Relaxed structures from a DFT study of H2 adsorbed on bare wurtzite ZnO(10-10)

They can include metastable forms and reference structures, such as a clean host or a free molecule. Learned potentials proposed many of the starting structures, and made any amorphous part.

A slab (H2O64Zn64), relaxed in r2SCAN+rVV10 with the first 64 atoms held:
130
Lattice="12.9027 0 0 0 10.3924 0 0 0 26" pbc="T T F"
O 1.611 1.972 5
O 4.837 1.972 5
O 8.062 1.972 5
O 11.288 1.972 5
O 1.611 7.168 5
O 4.837 7.168 5
O 8.062 7.168 5
O 11.288 7.168 5
Zn 1.607 0.163 5.344
Zn 4.833 0.163 5.344
Zn 8.059 0.163 5.344
Zn 11.284 0.163 5.344
Zn 1.607 5.359 5.344
Zn 4.833 5.359 5.344
Zn 8.059 5.359 5.344
Zn 11.284 5.359 5.344
Zn 3.224 2.578 5.815
Zn 6.45 2.578 5.815
Zn 9.675 2.578 5.815
Zn 12.901 2.578 5.815
Zn 3.224 7.774 5.815
Zn 6.45 7.774 5.815
Zn 9.675 7.774 5.815
Zn 12.901 7.774 5.815
O 3.22 4.541 5.964
O 6.446 4.541 5.964
O 9.671 4.541 5.964
O 12.897 4.541 5.964
O 3.22 9.737 5.964
O 6.446 9.737 5.964
O 9.671 9.737 5.964
O 12.897 9.737 5.964
O 0.003 1.941 7.765
O 3.228 1.941 7.765
O 6.454 1.941 7.765
O 9.68 1.941 7.765
O 0.003 7.137 7.765
O 3.228 7.137 7.765
O 6.454 7.137 7.765
O 9.68 7.137 7.765
Zn -0.001 5.179 7.878
Zn 3.225 5.179 7.878
Zn 6.45 5.179 7.878
Zn 9.676 5.179 7.878
Zn -0.001 10.376 7.878
Zn 3.225 10.376 7.878
Zn 6.45 10.376 7.878
Zn 9.676 10.376 7.878
Zn 1.616 2.556 8.675
Zn 4.841 2.556 8.675
Zn 8.067 2.556 8.675
Zn 11.293 2.556 8.675
Zn 1.616 7.752 8.675
Zn 4.841 7.752 8.675
Zn 8.067 7.752 8.675
Zn 11.293 7.752 8.675
O 1.612 4.53 8.758
O 4.838 4.53 8.758
O 8.064 4.53 8.758
O 11.289 4.53 8.758
O 1.612 9.726 8.758
O 4.838 9.726 8.758
O 8.064 9.726 8.758
O 11.289 9.726 8.758
O 1.614 1.932 10.557
O 4.834 1.934 10.56
O 8.066 1.932 10.559
O 11.297 1.935 10.56
Zn 1.613 5.154 10.64
Zn 4.839 5.153 10.642
Zn 8.065 5.154 10.641
Zn 11.29 5.153 10.642
O 1.614 7.128 10.558
O 4.84 7.128 10.56
O 8.066 7.129 10.559
O 11.291 7.128 10.56
Zn 1.613 10.353 10.638
Zn 4.838 10.353 10.64
Zn 8.065 10.35 10.642
Zn 11.292 10.353 10.64
Zn 0.01 2.587 11.449
Zn 3.219 2.587 11.449
Zn 6.45 2.579 11.437
Zn 9.681 2.579 11.437
Zn 0.002 7.77 11.442
Zn 3.226 7.77 11.442
Zn 6.452 7.779 11.438
Zn 9.679 7.779 11.438
O 0.003 9.73 11.549
O 3.224 9.73 11.549
O 0.001 4.545 11.552
O 3.226 4.545 11.552
O 6.452 4.537 11.551
O 9.677 4.537 11.551
O 6.45 9.737 11.552
O 9.68 9.737 11.552
O 0.002 1.947 13.35
O 3.227 1.947 13.35
O 6.451 1.944 13.351
O 9.68 1.944 13.351
O 0.013 7.141 13.359
O 3.215 7.141 13.359
O 6.453 7.142 13.351
O 9.678 7.142 13.352
Zn 0.017 5.169 13.502
Zn 3.211 5.169 13.502
Zn 6.452 5.178 13.498
Zn 9.678 5.178 13.498
Zn 3.236 10.378 13.481
Zn 6.449 10.373 13.502
Zn 9.681 10.373 13.502
Zn 12.895 10.378 13.481
Zn 4.838 2.772 13.959
Zn 8.065 2.764 13.965
Zn 11.293 2.771 13.959
Zn 1.614 7.986 13.974
Zn 4.836 7.952 13.968
Zn 8.066 7.963 13.968
Zn 11.295 7.952 13.968
Zn 1.614 2.713 14.079
O 1.614 4.547 14.328
O 4.836 4.579 14.314
O 8.065 4.572 14.315
O 11.294 4.579 14.314
O 1.614 9.798 14.328
O 4.835 9.761 14.317
O 8.065 9.771 14.317
O 11.295 9.762 14.317
H 1.615 1.236 15.747
H 1.616 1.914 16.088
